Relaxed crystal structures

NbO(PO4) (P4/nmm), relaxed in r2SCAN:
{"group": "P4/nmm", "origin": 2, "cell": {"a": 6.514, "c": 4.011}, "sites": [["Nb", "2c", 0.25, 0.25, 0.1659], ["P", "2a", 0.75, 0.25, 0], ["O", "2c", 0.25, 0.25, 0.7242], ["O", "8i", 0.25, 0.5558, 0.2162]]}

NbO(PO4) (P4/nmm), relaxed in PBEsol:
{"group": "P4/nmm", "origin": 2, "cell": {"a": 6.449, "c": 4.073}, "sites": [["Nb", "2c", 0.25, 0.25, 0.2786], ["P", "2a", 0.75, 0.25, 0], ["O", "2c", 0.25, 0.25, 0.7129], ["O", "8i", 0.25, 0.5549, 0.2163]]}
